Relaxed point defects in Cu2ZnSiSeS3 (P1)

Each is one defect in a periodic cell, named by the atoms that it adds and removes. Nearby atoms may have rearranged, and its site needn't be the most stable one. Unless it was free, the lattice is the bulk crystal's, which may come from another functional.

One S vacancy (Cu12S17Se6Si6Zn6, charge +2), relaxed in r2SCAN:
47
Lattice="2.6765 8.0067 5.218 -2.7045 -8.0323 5.2738 10.6628 0.033 -0.0297" pbc="T T T"
Cu 10.217 0.327 0.213
S 3.985 -1.215 1.148
S 9.337 -1.42 1.214
Se 1.374 1.371 1.247
Se 6.714 1.489 1.287
Cu 5.06 -2.649 2.524
Zn 8.03 -0.065 2.629
Cu 10.619 2.761 2.642
Cu -0.063 -2.617 2.73
Zn 2.676 -0.05 2.712
Cu 5.23 2.731 2.709
S 6.507 -1.332 3.891
S 9.402 1.301 3.933
S 6.632 4.083 3.916
S -1.224 -4.086 4.002
S 4.002 -4.052 3.992
S 1.235 -1.277 4.018
S 4.098 1.254 3.979
S 11.958 4.05 4
Cu 7.939 -2.698 5.125
Si 0.016 -5.36 5.214
Si 5.324 -5.231 5.233
Cu 2.549 -2.756 5.189
Si 0.011 0.04 5.186
Si 5.358 -0.022 5.179
Cu 2.683 2.543 5.209
Cu 7.927 2.62 5.159
Si 10.737 5.405 5.17
Si 6.06 4.878 5.782
S 6.594 1.238 6.414
S 1.202 1.307 6.449
S 1.259 -4.127 6.49
S 6.636 -4.045 6.454
Se 4.005 -1.314 6.511
Se 9.265 -1.153 6.477
Se 4.09 4.098 6.515
Se 9.384 4.107 6.466
Zn -0.419 -3.031 7.535
Cu 2.872 0.449 7.529
Zn 5.437 -2.696 7.901
Cu 7.846 0.14 7.929
Zn 5.341 2.512 7.92
Zn 10.69 2.674 7.904
S 6.794 -1.382 9.213
S 9.153 1.498 9.165
S 3.902 1.308 9.254
Cu 5.414 -0.019 10.394

One S vacancy (Cu12S17Se6Si6Zn6, charge -2), loosely relaxed in r2SCAN:
47
Lattice="2.6765 8.0067 5.218 -2.7045 -8.0323 5.2738 10.6628 0.033 -0.0297" pbc="T T T"
S 9.252 -1.296 1.17
Se 1.529 1.609 1.183
S 3.974 -1.339 1.31
Se 6.576 1.55 1.323
Zn 7.979 0.013 2.621
Cu 10.65 2.779 2.641
Cu -0.138 -2.546 2.656
Zn 2.649 0.078 2.65
Cu 5.094 3.096 2.712
Cu 5.166 -2.615 2.802
S -1.324 -4.074 3.864
S 9.41 1.316 3.937
S 11.932 4.193 3.915
S 6.589 -1.25 3.998
S 1.226 -1.239 3.954
S 4.142 1.367 3.963
S 6.658 4.171 4.046
S 3.932 -4.071 4.119
Si 0.271 -5.133 5.002
Cu 2.595 2.673 5.14
Si 10.707 5.421 5.146
Cu 7.975 -7.927 5.238
Si 5.299 -5.282 5.243
Cu 7.992 -2.713 5.169
Si 0.006 -0.015 5.183
Si 5.353 0.056 5.206
Cu 7.979 2.641 5.159
Si 5.412 5.469 5.245
Cu 1.982 -3.901 5.789
Se 3.954 -1.335 6.334
S 6.674 1.24 6.444
S 1.247 1.255 6.415
S 6.597 -4.07 6.464
Se 9.533 -1.391 6.544
Se 4.06 4.116 6.517
Se 9.331 4.158 6.503
Zn 0.73 -3.143 7.778
Zn 5.313 -2.648 7.843
Cu 2.52 -0.076 7.785
Cu 8 -0.031 7.843
Zn 10.652 2.617 7.827
Zn 5.375 2.553 7.879
S 3.868 1.239 9.022
S 6.713 -1.351 9.21
S 9.177 1.421 9.224
S 1.41 -1.362 9.321
Cu 5.223 -0.033 10.399

One S vacancy (Cu12S17Se6Si6Zn6, charge +1, atomic moments summing to 0.7 μB), relaxed in r2SCAN:
47
Lattice="2.6765 8.0067 5.218 -2.7045 -8.0323 5.2738 10.6628 0.033 -0.0297" pbc="T T T"
Cu 10.224 0.354 0.218
S 3.943 -1.264 1.117
S 9.347 -1.401 1.216
Se 1.387 1.376 1.258
Se 6.7 1.464 1.266
Cu 5.11 -2.596 2.581
Zn 8.034 -0.044 2.626
Cu 10.616 2.763 2.635
Cu -0.044 -2.63 2.724
Zn 2.718 -0.109 2.669
Cu 5.219 2.713 2.695
S 6.548 -1.302 3.923
S 9.401 1.315 3.945
S 6.583 4.1 3.858
S -1.24 -4.083 4.004
S 4.009 -4.032 4.012
S 1.234 -1.274 4.01
S 4.086 1.237 3.969
S 11.956 4.052 3.994
Cu 7.892 2.658 5.129
Si 0.011 -5.36 5.202
Si 5.303 -5.23 5.237
Cu 2.546 -2.743 5.204
Cu 7.947 -2.697 5.158
Si 0.014 0.04 5.18
Si 5.362 -0.006 5.183
Cu 2.682 2.532 5.216
Si 10.752 5.418 5.17
Si 6.218 4.661 5.921
S 1.203 1.298 6.449
S 6.579 1.258 6.422
S 1.25 -4.134 6.481
S 6.622 -4.05 6.457
Se 4.017 -1.305 6.513
Se 9.275 -1.144 6.494
Se 4.033 4.114 6.462
Se 9.395 4.132 6.46
Zn -0.426 -3.047 7.522
Cu 2.893 0.47 7.526
Zn 5.41 -2.725 7.93
Cu 7.833 0.15 7.93
Zn 5.287 2.599 7.882
Zn 10.686 2.681 7.885
S 6.795 -1.389 9.204
S 9.148 1.51 9.162
S 3.919 1.329 9.253
Cu 5.382 -0.07 10.401

One S vacancy (Cu12S17Se6Si6Zn6, charge -1, atomic moments summing to 0.7 μB), loosely relaxed in r2SCAN:
47
Lattice="2.6765 8.0067 5.218 -2.7045 -8.0323 5.2738 10.6628 0.033 -0.0297" pbc="T T T"
S 9.262 -1.307 1.179
Se 1.496 1.545 1.198
S 3.971 -1.362 1.275
Se 6.581 1.543 1.321
Zn 7.987 0.008 2.631
Cu 10.644 2.777 2.644
Cu -0.12 -2.544 2.668
Zn 2.671 0.022 2.665
Cu 5.074 3.083 2.652
Cu 5.164 -2.613 2.789
S -1.269 -4.066 3.92
S 9.419 1.31 3.941
S 4.129 1.361 3.95
S 11.945 4.176 3.904
S 1.241 -1.258 3.986
S 6.579 -1.255 3.994
S 6.621 4.153 3.981
S 3.912 -4.057 4.124
Si 0.214 -5.191 5.105
Cu 2.592 2.654 5.137
Cu 7.969 2.663 5.134
Si 10.724 5.419 5.143
Si 5.296 -5.276 5.246
Cu 7.992 -2.707 5.174
Si 0.021 -0.005 5.194
Si 5.359 0.064 5.203
Si 5.4 5.443 5.224
Cu 1.994 -3.867 5.743
Se 3.967 -1.289 6.387
S 6.681 1.249 6.436
S 1.259 1.263 6.432
S 6.599 -4.068 6.461
Se 9.522 -1.377 6.547
Se 4.047 4.11 6.503
Se 9.34 4.149 6.496
Zn 0.62 -3.079 7.718
Zn 5.346 -2.64 7.844
Cu 2.541 -0.019 7.842
Zn 10.677 2.634 7.845
Cu 7.998 -0.013 7.859
Zn 5.381 2.569 7.853
S 3.884 1.296 9.084
S 6.727 -1.352 9.217
S 9.179 1.443 9.22
S 1.407 -1.389 9.268
Cu 5.237 -0.035 10.41
Cu 10.64 0.032 10.407

One Se vacancy (Cu12S18Se5Si6Zn6, charge +2), relaxed in r2SCAN:
47
Lattice="2.6765 8.0067 5.218 -2.7045 -8.0323 5.2738 10.6628 0.033 -0.0297" pbc="T T T"
S 3.936 -1.291 1.129
S 9.301 -1.536 1.304
Se 6.723 1.415 1.253
Cu 5.157 -2.512 2.622
Zn 8.037 -0.097 2.619
Cu 5.354 2.692 2.711
Cu -0.034 -2.916 2.821
Cu 10.27 2.98 2.919
Zn 2.991 -0.409 2.972
S 6.522 -1.266 3.945
S 9.418 1.234 3.922
S 11.913 4.089 3.936
S 4.104 -4.066 3.967
S 1.181 -1.29 3.977
S 4.099 1.286 3.991
S 6.577 4.127 3.959
S 9.235 -4.076 4.101
Si 0.533 -4.652 4.69
Cu 2.483 -2.891 5.119
Cu 2.594 2.6 5.131
Cu 7.963 2.614 5.076
Si 5.359 -5.298 5.249
Cu 7.852 -2.627 5.197
Si 0.018 0.038 5.245
Si 5.373 0.024 5.228
Si 5.349 5.42 5.168
Si 10.685 5.35 5.203
S 6.705 1.206 6.42
S 1.294 1.263 6.449
S 6.621 -4.058 6.469
Se 3.969 -1.286 6.485
Se 9.328 -1.228 6.5
Se 4.068 4.039 6.457
Se 9.293 4.082 6.487
S 1.241 -4.135 6.617
Zn 5.504 2.568 7.786
Zn 10.666 2.604 7.806
Zn -0.008 -2.662 7.939
Zn 5.363 -2.693 7.899
Cu 2.609 0.106 7.902
Cu 7.969 0.078 7.996
S 6.756 -1.389 9.243
S 1.399 -1.313 9.245
S 3.928 1.496 9.161
S 9.288 1.42 9.267
Cu 10.273 -0.35 10.216
Cu 5.299 0.014 10.354

One Se vacancy (Cu12S18Se5Si6Zn6, charge -2), relaxed in r2SCAN:
47
Lattice="2.6765 8.0067 5.218 -2.7045 -8.0323 5.2738 10.6628 0.033 -0.0297" pbc="T T T"
Cu 10.551 0.079 0.189
S 9.273 -1.505 1.268
S 3.772 -1.171 1.279
Se 6.706 1.426 1.277
Zn 1.796 0.793 1.423
Cu 10.334 1.774 1.998
Cu 5.163 -2.417 2.627
Zn 8.076 -0.062 2.659
Cu 5.294 2.766 2.767
Cu -0.05 -2.649 2.857
S 1.291 -1.166 3.944
S 11.91 4.04 3.931
S 4.127 -4.017 3.995
S 6.592 -1.273 4.019
S 4.096 1.242 3.954
S 9.424 1.283 4.032
S 6.603 4.162 4.033
S -1.158 -4.197 4.135
Cu 2.601 -2.619 5.145
Cu 2.641 2.563 5.149
Cu 7.967 7.919 5.138
Si 5.353 -5.314 5.219
Cu 7.974 -2.797 5.186
Si 0.071 -0.042 5.222
Si 5.361 0.099 5.188
Cu 7.967 2.65 5.192
Si 10.737 5.303 5.195
Si 5.385 5.49 5.251
Si 0.193 -5.458 5.446
S 6.68 -4.229 6.512
S 1.422 -3.99 6.531
Se 4.083 -1.257 6.539
Se 9.371 -1.289 6.538
S 1.294 1.227 6.5
S 6.674 1.253 6.463
Se 4.037 4.113 6.502
Se 9.342 4.098 6.57
Zn 5.439 2.669 7.832
Zn 5.424 -2.775 7.895
Cu 7.931 0.036 7.932
Zn 10.767 2.626 7.944
Zn 0.069 -2.765 7.988
Cu 2.629 0.065 7.974
S 4.047 1.427 9.166
S 9.237 1.368 9.233
S 6.767 -1.441 9.262
S 1.363 -1.313 9.315

One Se vacancy (Cu12S18Se5Si6Zn6, charge +1, atomic moments summing to 0.7 μB), relaxed in r2SCAN:
47
Lattice="2.6765 8.0067 5.218 -2.7045 -8.0323 5.2738 10.6628 0.033 -0.0297" pbc="T T T"
S 3.934 -1.305 1.146
S 9.276 -1.503 1.277
Se 6.723 1.424 1.261
Cu 5.164 -2.517 2.639
Zn 8.021 -0.092 2.62
Cu 5.331 2.71 2.711
Cu -0.067 -2.845 2.781
Cu 10.259 2.99 2.929
Zn 2.991 -0.42 2.991
S 9.403 1.24 3.929
S 11.901 4.099 3.946
S 4.113 -4.084 3.969
S 1.164 -1.271 3.984
S 6.533 -1.272 3.963
S 4.108 1.279 3.998
S 6.585 4.12 3.964
S 9.263 -4.096 4.091
Si 0.678 -4.552 4.579
Cu 2.475 -2.907 5.145
Cu 2.597 2.606 5.131
Cu 7.962 2.619 5.09
Si 5.362 -5.305 5.24
Cu 7.896 -2.645 5.178
Si 5.378 0.024 5.239
Si 0.019 0.052 5.249
Si 5.35 5.408 5.171
Si 10.669 5.357 5.203
S 6.696 1.22 6.427
Se 4.059 4.047 6.45
S 6.63 -4.065 6.459
Se 3.977 -1.298 6.475
Se 9.331 -1.221 6.503
S 1.295 1.267 6.453
Se 9.297 4.08 6.498
S 1.205 -4.165 6.657
Zn 5.45 2.538 7.822
Zn 10.709 2.629 7.839
Zn 0.007 -2.686 7.921
Zn 5.358 -2.711 7.888
Cu 2.607 0.087 7.893
Cu 7.952 0.071 7.989
S 6.735 -1.396 9.239
S 1.401 -1.329 9.242
S 3.915 1.437 9.178
S 9.281 1.416 9.249
Cu 10.272 -0.349 10.183
Cu 5.295 0.011 10.362

One Se vacancy (Cu12S18Se5Si6Zn6, charge -1, atomic moments summing to 0.7 μB), relaxed in r2SCAN:
47
Lattice="2.6765 8.0067 5.218 -2.7045 -8.0323 5.2738 10.6628 0.033 -0.0297" pbc="T T T"
Cu 0.064 -0.02 0.161
S 9.259 -1.388 1.241
S 3.805 -1.303 1.304
Se 6.707 1.454 1.279
Cu 0.692 2.071 1.374
Zn 1.82 -0.011 2.009
Cu -0.019 -2.556 2.694
Cu 5.187 -2.503 2.695
Zn 8.056 0 2.702
Cu 5.219 2.758 2.732
S 4.042 1.225 3.938
S 11.889 4.084 3.945
S 4.133 -4.07 4.034
S -1.242 -3.99 3.956
S 1.277 -1.226 4.012
S 6.56 -1.222 4.015
S 9.493 1.319 3.954
S 6.614 4.099 3.979
Cu 2.611 2.571 5.132
Cu 2.625 -2.709 5.214
Cu 7.918 -2.707 5.157
Si 0.012 0.025 5.233
Si 5.316 0.104 5.208
Cu 7.963 2.566 5.17
Si 5.407 5.385 5.222
Si 10.722 5.369 5.187
Cu 7.891 7.974 5.189
Si 5.407 -5.326 5.258
Si -0.168 -5.249 5.407
S 6.789 -4.239 6.499
S 1.274 -4.027 6.526
Se 9.337 -1.243 6.533
S 1.286 1.237 6.5
S 6.596 1.284 6.518
Se 4.036 4.06 6.501
Se 9.314 4.124 6.511
Se 4.07 -1.279 6.569
Zn 5.485 -2.783 7.9
Zn 10.72 2.676 7.874
Zn 0.023 -2.729 7.992
Cu 2.608 0.069 7.98
Cu 7.929 0.094 7.966
Zn 5.316 2.613 7.991
S 1.41 -1.377 9.303
S 6.73 -1.378 9.279
S 9.325 1.372 9.276
S 3.8 1.463 9.356

One Si vacancy (Cu12S18Se6Si5Zn6, charge -4), loosely relaxed in r2SCAN:
47
Lattice="2.6765 8.0067 5.218 -2.7045 -8.0323 5.2738 10.6628 0.033 -0.0297" pbc="T T T"
Cu 10.671 0.067 0.027
S 9.287 -1.365 1.141
Se 1.433 1.504 1.187
S 3.947 -1.39 1.271
Se 6.702 1.429 1.263
Zn 2.517 0.046 2.583
Zn 8.07 -0.04 2.606
Cu 10.658 2.657 2.612
Cu -0.182 -2.595 2.721
Cu 5.242 -2.611 2.691
Cu 5.254 2.821 2.693
S 11.926 4.099 3.926
S 4.074 -4.086 3.98
S -1.283 -4.018 4.008
S 1.224 -1.29 4.017
S 6.566 -1.234 3.958
S 4.094 1.29 3.969
S 9.423 1.276 3.977
S 6.612 4.118 4.002
Cu 7.907 -2.745 5.072
Cu 7.947 2.608 5.128
Si 10.726 5.378 5.148
Si 5.343 -5.301 5.221
Cu 2.536 -2.818 5.243
Si 5.344 0.058 5.185
Cu 2.611 2.606 5.189
Si 5.376 5.406 5.231
Si 0.027 -0.003 5.25
S 6.624 1.27 6.413
Se 9.344 4.093 6.439
S 1.288 -4.131 6.505
S 6.599 -4.085 6.48
Se 4.007 -1.282 6.451
Se 9.349 -1.262 6.53
S 1.262 1.239 6.492
Se 4.046 4.09 6.54
Zn 0.205 -2.808 7.858
Zn 5.335 -2.719 7.87
Cu 7.909 0.089 7.902
Zn 10.773 2.771 7.944
Cu 2.636 0.059 7.958
Zn 5.288 2.461 7.969
S 6.744 -1.409 9.202
S 3.918 1.334 9.242
S 9.221 1.434 9.194
S 1.411 -1.39 9.283
Cu 5.223 -0.105 10.324

One Si vacancy (Cu12S18Se6Si5Zn6, charge -3, atomic moments summing to 0.8 μB), relaxed in r2SCAN:
47
Lattice="2.6765 8.0067 5.218 -2.7045 -8.0323 5.2738 10.6628 0.033 -0.0297" pbc="T T T"
Cu 0.019 0.048 0.083
S 9.281 -1.37 1.142
Se 1.464 1.544 1.17
S 3.948 -1.386 1.254
Se 6.691 1.428 1.251
Zn 2.529 0.043 2.559
Zn 8.054 -0.042 2.606
Cu 10.658 2.641 2.611
Cu -0.173 -2.595 2.701
Cu 5.243 -2.599 2.677
Cu 5.263 2.805 2.706
S 11.924 4.087 3.925
S 4.081 -4.076 3.977
S -1.294 -3.999 3.988
S 1.228 -1.28 4.006
S 6.564 -1.246 3.963
S 4.089 1.275 3.967
S 9.419 1.268 3.972
S 6.608 4.111 3.994
Cu 7.906 -2.752 5.082
Cu 7.944 2.608 5.131
Si 10.719 5.365 5.148
Si 5.343 -5.294 5.225
Cu 2.532 -2.815 5.236
Si 5.344 0.047 5.189
Cu 2.613 2.598 5.186
Si 5.374 5.399 5.232
Si 0.027 -0.001 5.252
S 6.625 1.26 6.417
Se 9.343 4.085 6.449
S 1.314 -4.114 6.54
S 6.597 -4.087 6.489
Se 3.991 -1.286 6.464
Se 9.337 -1.262 6.525
S 1.271 1.234 6.493
Se 4.046 4.082 6.535
Zn 0.156 -2.794 7.868
Zn 5.343 -2.716 7.877
Cu 7.916 0.094 7.915
Zn 10.772 2.747 7.935
Cu 2.638 0.051 7.973
Zn 5.31 2.474 7.965
S 6.747 -1.408 9.209
S 3.918 1.351 9.232
S 9.232 1.433 9.212
S 1.401 -1.387 9.283
Cu 5.221 -0.086 10.31

One interstitial S atom (Cu12S19Se6Si6Zn6, charge -2), relaxed in r2SCAN:
49
Lattice="2.6765 8.0067 5.218 -2.7045 -8.0323 5.2738 10.6628 0.033 -0.0297" pbc="T T T"
Cu 0.008 0.017 0.03
S 3.849 -1.588 1.139
S 9.241 -1.329 1.219
Se 6.702 1.398 1.259
Se 1.464 1.486 1.349
Cu 5.468 3.015 2.432
Zn 2.721 -0.221 2.556
Cu 5.194 -2.554 2.689
Zn 7.996 -0.07 2.713
Cu 10.558 2.713 2.72
Cu -0.32 -2.485 2.848
S 4.379 0.782 3.723
S 6.863 4.12 3.943
S -1.298 -4.161 4.002
S 4.17 -4.171 3.951
S 6.731 -1.494 4.04
S 1.189 -1.213 3.987
S 9.403 1.27 4.011
S 3.914 3.608 3.962
S 11.629 4.26 3.976
Cu 2.737 -2.683 4.96
Si 5.153 5.088 5.033
Si 5.39 -5.352 5.241
Si 0.081 -5.317 5.177
Si 5.43 -0.192 5.157
Cu 7.948 2.573 5.191
Si 10.552 5.505 5.222
Cu 8.077 -2.812 5.269
Si 0.052 0.047 5.26
Cu 7.83 7.884 5.253
Cu 2.406 3.019 5.512
S 1.335 -3.977 6.145
S 6.592 1.179 6.409
S 6.643 -4.132 6.49
Se 4.043 -1.365 6.519
S 1.335 1.294 6.451
Se 9.307 4.116 6.538
Se 9.424 -1.262 6.571
Se 4.042 4.214 6.955
Zn 10.683 2.62 7.835
Zn 5.51 -2.67 7.922
Cu 2.616 0.048 7.859
Cu 7.946 0.101 7.883
Zn 5.383 2.499 7.907
Zn 0.152 -2.763 8.019
S 3.912 1.306 9.23
S 9.282 1.377 9.225
S 1.434 -1.245 9.282
S 6.688 -1.207 9.265

One interstitial S atom (Cu12S19Se6Si6Zn6, charge -1, atomic moments summing to 0.8 μB), relaxed in r2SCAN:
49
Lattice="2.6765 8.0067 5.218 -2.7045 -8.0323 5.2738 10.6628 0.033 -0.0297" pbc="T T T"
Cu 10.661 0.046 -0.007
S 3.884 -1.579 1.136
S 9.255 -1.344 1.216
Se 6.715 1.395 1.24
Se 1.455 1.468 1.344
Zn 2.725 -0.223 2.542
Cu 5.366 2.819 2.577
Cu 5.219 -2.564 2.682
Zn 8.028 -0.059 2.697
Cu 10.559 2.721 2.691
Cu -0.288 -2.49 2.855
S 4.314 0.843 3.779
S 4.152 -4.142 3.947
S 6.815 4.07 3.94
S -1.276 -4.161 4.013
S 6.724 -1.459 4.012
S 1.212 -1.23 4
S 9.42 1.279 3.997
S 3.897 3.689 3.985
S 11.641 4.251 3.952
Cu 2.704 -2.698 5.006
Si 5.181 5.153 5.053
Si 0.079 -5.344 5.188
Si 5.386 -5.326 5.221
Cu 8.068 -2.796 5.237
Si 5.45 -0.169 5.16
Si 0.057 0.049 5.248
Cu 7.969 2.573 5.194
Si 10.565 5.487 5.232
Cu 7.86 7.896 5.227
Cu 2.384 3.063 5.483
S 1.353 -4.039 6.214
S 6.606 1.187 6.412
S 6.641 -4.118 6.471
Se 4.049 -1.352 6.508
Se 9.412 -1.249 6.549
S 1.33 1.299 6.452
Se 9.32 4.096 6.541
Se 4.037 4.208 6.922
Cu 2.634 0.065 7.843
Zn 5.472 -2.703 7.905
Cu 7.929 0.081 7.898
Zn 5.395 2.502 7.905
Zn 10.688 2.609 7.866
Zn 0.141 -2.695 7.99
S 3.923 1.309 9.223
S 9.262 1.372 9.227
S 6.683 -1.264 9.255
S 1.451 -1.215 9.273

One interstitial Se atom (Cu12S18Se7Si6Zn6, charge -2), loosely relaxed in r2SCAN:
49
Lattice="2.6765 8.0067 5.218 -2.7045 -8.0323 5.2738 10.6628 0.033 -0.0297" pbc="T T T"
S 9.271 -1.355 1.157
Se 1.385 1.454 1.23
Se 6.778 1.485 1.413
S 3.366 -2.607 2.112
Zn 2.972 -0.23 2.337
Cu -0.092 -2.623 2.617
Cu 10.561 2.638 2.643
Zn 8.048 -0.101 2.683
Cu 5.135 2.805 2.669
Cu 5.444 -2.665 2.896
S 11.867 4.009 3.849
S 1.194 -1.221 3.94
S 4.066 1.186 3.863
S 9.245 -3.867 3.964
S 9.363 1.296 3.984
S 6.501 4.103 3.952
S 6.577 -1.195 4.09
S 4.199 -4.146 4.274
Cu 2.464 2.364 4.949
Si -0.088 -5.169 5.133
Cu 7.864 2.64 5.131
Si 10.782 5.348 5.113
Cu 2.577 -2.681 5.219
Si 10.654 0.041 5.166
Si 5.375 5.517 5.241
Cu 7.858 -2.674 5.263
Si 5.321 0.122 5.254
Se 6.593 7.479 5.279
Cu 8.829 7.741 5.301
Si 5.473 -5.325 5.379
Se 3.633 4.069 6.062
S 1.209 1.246 6.441
Se 9.335 4.144 6.429
S 1.188 -4.027 6.451
Se 9.263 -1.149 6.51
S 6.466 1.446 6.503
S 6.65 -4.044 6.594
Se 3.981 -1.182 6.567
Zn 5.198 3.231 7.707
Zn 10.679 2.693 7.842
Zn -0.088 -2.723 7.884
Zn 5.269 -2.728 7.94
Cu 7.859 0.32 7.867
Cu 2.53 0.165 7.976
S 3.753 1.923 8.891
S 6.977 -1.506 9.001
S 1.282 -1.402 9.102
S 9.28 1.435 9.243
Cu -0.034 -0.077 10.389

One interstitial Se atom (Cu12S18Se7Si6Zn6, charge -1, atomic moments summing to 0.8 μB), loosely relaxed in r2SCAN:
49
Lattice="2.6765 8.0067 5.218 -2.7045 -8.0323 5.2738 10.6628 0.033 -0.0297" pbc="T T T"
S 9.264 -1.388 1.183
Se 1.341 1.453 1.209
Se 6.727 1.46 1.343
S 3.503 -2.195 2.028
Zn 2.833 -0.053 2.413
Cu -0.099 -2.612 2.674
Zn 8.064 -0.059 2.669
Cu 10.558 2.694 2.651
Cu 5.159 2.796 2.658
Cu 5.52 -2.657 2.849
S 4.062 1.249 3.913
S 11.926 3.937 3.936
S 9.222 -3.866 3.985
S 1.17 -1.204 3.966
S 9.381 1.304 3.994
S 6.502 4.08 3.974
S 6.59 -1.165 4.07
S 4.161 -4.069 4.165
Se 6.55 7.528 4.982
Cu 2.549 2.427 5.145
Cu 7.874 2.624 5.134
Si 10.796 5.296 5.148
Si -0.107 -5.15 5.151
Cu 2.529 -2.654 5.18
Si 10.641 0.035 5.208
Si 5.31 0.106 5.238
Si 5.378 5.532 5.208
Si 5.402 -5.331 5.311
Cu 7.811 -2.675 5.256
Se 3.809 4.078 6.266
S 1.199 -4.042 6.446
Se 9.349 4.087 6.446
Se 3.973 -1.21 6.541
Se 9.242 -1.179 6.52
S 1.24 1.183 6.515
S 6.517 1.376 6.497
S 6.59 -4.075 6.55
Zn 5.41 3.076 7.741
Zn -0.14 -2.794 7.859
Zn 5.237 -2.764 7.922
Cu 7.83 0.241 7.93
Zn 10.705 2.658 7.858
Cu 2.6 0.063 8.146
S 3.697 1.958 8.863
S 6.994 -1.621 8.986
S 1.19 -1.476 9.133
S 9.243 1.428 9.227
Cu 6.103 -0.156 10.296
Cu 10.563 -0.067 10.36

One interstitial Si atom (Cu12S18Se6Si7Zn6, charge +4), loosely relaxed in r2SCAN:
49
Lattice="2.6765 8.0067 5.218 -2.7045 -8.0323 5.2738 10.6628 0.033 -0.0297" pbc="T T T"
Cu 5.717 -0.605 0.407
Si 4.32 1.149 0.976
S 9.29 -1.364 1.178
Se 1.329 1.47 1.25
S 3.831 -1.477 1.261
Se 6.811 1.427 1.269
Cu 5.109 2.737 2.571
Cu -0.096 -2.553 2.663
Cu 5.256 -2.534 2.658
Cu 10.561 2.757 2.685
Zn 8.137 -0.178 2.787
Zn 2.598 -0.033 2.792
S 9.258 -3.889 3.909
S 6.512 4.03 3.899
S 4.062 -3.996 3.995
S 1.19 -1.293 4.026
S 6.519 -1.251 4.008
S 9.432 1.295 3.994
S 11.949 4.059 3.953
S 4.053 1.299 4.053
Si 5.398 -5.22 5.135
Cu 7.908 2.638 5.092
Si 5.28 5.313 5.123
Si -0.195 -5.076 5.203
Cu 2.611 -2.663 5.208
Cu 7.845 -2.661 5.217
Cu 2.565 2.591 5.203
Si 10.746 5.342 5.179
Si 0.014 0.022 5.285
Si 5.356 0.046 5.275
S 1.189 -3.954 6.441
Se 9.302 4.109 6.44
S 6.592 -4.079 6.49
Se 9.288 -1.226 6.522
S 1.294 1.244 6.525
S 6.66 1.281 6.458
Se 3.976 4.069 6.515
Se 3.979 -1.203 6.584
Zn 5.46 2.668 7.832
Zn 10.652 2.666 7.802
Zn 5.305 -2.731 7.881
Cu 7.903 0.113 7.95
Zn -0.037 -2.658 7.974
Cu 2.586 0.123 8.034
S 6.805 -1.475 9.172
S 9.246 1.438 9.188
S 1.38 -1.369 9.252
S 3.813 1.585 9.286
Cu 10.556 0.003 10.396

One interstitial Si atom (Cu12S18Se6Si7Zn6, charge +2), loosely relaxed in r2SCAN:
49
Lattice="2.6765 8.0067 5.218 -2.7045 -8.0323 5.2738 10.6628 0.033 -0.0297" pbc="T T T"
S 9.31 -1.346 1.203
S 4.037 -1.364 1.29
Se 1.419 1.47 1.294
Se 6.723 1.473 1.294
Cu -0.086 -2.62 2.647
Zn 2.669 -0.066 2.624
Zn 8.059 -0.034 2.647
Cu 5.308 -2.581 2.732
Cu 10.559 2.703 2.688
Cu 5.337 2.855 2.709
S 11.61 4.452 3.74
S 4.359 1.036 3.934
S -1.192 -4.088 3.965
S 4.135 -4.085 3.958
S 6.721 -1.365 4.018
S 1.256 -1.315 3.958
S 9.443 1.26 3.996
S 6.699 4.109 4.004
Si 3.561 3.08 4.337
Cu 1.349 2.625 4.922
Cu 2.679 -2.739 5.077
Si 0.067 -5.301 5.209
Si 5.384 -5.299 5.231
Cu 8.036 -2.83 5.194
Si 0.009 -0.081 5.225
Cu 8.005 2.618 5.175
Si 5.52 5.465 5.207
Si 10.576 5.581 5.222
Cu 2.547 -7.96 5.27
Si 5.573 -0.125 5.319
S 1.371 -4.066 6.383
S 6.633 -4.09 6.478
Se 4.057 -1.316 6.507
Se 9.375 -1.309 6.539
S 1.273 1.141 6.493
S 6.733 1.234 6.474
Se 4.167 4.059 6.475
Se 9.382 4.116 6.5
Zn 0.188 -2.746 7.891
Zn 5.445 -2.701 7.907
Cu 2.674 0.03 7.916
Zn 5.48 2.515 7.927
Zn 10.712 2.633 7.903
Cu 7.976 0.055 7.958
S 3.922 1.397 9.203
S 9.277 1.403 9.241
S 1.48 -1.378 9.272
S 6.63 -1.225 9.267
Cu -0.012 -0.065 10.453

One interstitial Si atom (Cu12S18Se6Si7Zn6, charge +3, atomic moments summing to 0.8 μB), loosely relaxed in r2SCAN:
49
Lattice="2.6765 8.0067 5.218 -2.7045 -8.0323 5.2738 10.6628 0.033 -0.0297" pbc="T T T"
Cu 5.713 -0.624 0.415
Si 4.324 1.151 0.981
S 9.286 -1.368 1.178
Se 1.299 1.476 1.238
S 3.828 -1.508 1.274
Se 6.826 1.428 1.269
Cu 5.134 2.755 2.573
Cu 5.271 -2.555 2.663
Cu -0.106 -2.549 2.676
Cu 10.555 2.767 2.689
Zn 8.134 -0.167 2.778
Zn 2.599 -0.009 2.768
S 9.256 -3.893 3.91
S 6.523 4.039 3.906
S 4.071 -4 4.007
S 1.194 -1.274 4.018
S 6.515 -1.239 4.005
S 9.425 1.3 3.993
S 11.95 4.057 3.955
S 4.057 1.309 4.052
Si 5.407 -5.227 5.145
Cu 7.903 2.627 5.107
Si 5.283 5.304 5.136
Si -0.196 -5.085 5.206
Cu 2.611 -2.662 5.198
Cu 7.844 -2.659 5.212
Cu 2.568 2.586 5.214
Si 10.749 5.344 5.173
Si 0.012 0.029 5.279
Si 5.349 0.061 5.27
S 1.188 -3.953 6.435
Se 9.312 4.104 6.437
S 6.592 -4.07 6.492
Se 9.299 -1.231 6.52
S 1.283 1.244 6.525
S 6.64 1.284 6.469
Se 3.971 4.067 6.525
Se 3.983 -1.206 6.574
Zn 5.452 2.681 7.845
Zn 10.651 2.661 7.81
Zn 5.307 -2.726 7.885
Cu 7.902 0.108 7.936
Zn -0.033 -2.667 7.972
Cu 2.59 0.116 8.021
S 6.807 -1.471 9.171
S 9.239 1.432 9.182
S 1.391 -1.379 9.252
S 3.804 1.593 9.266
Cu 10.556 -0.017 10.385
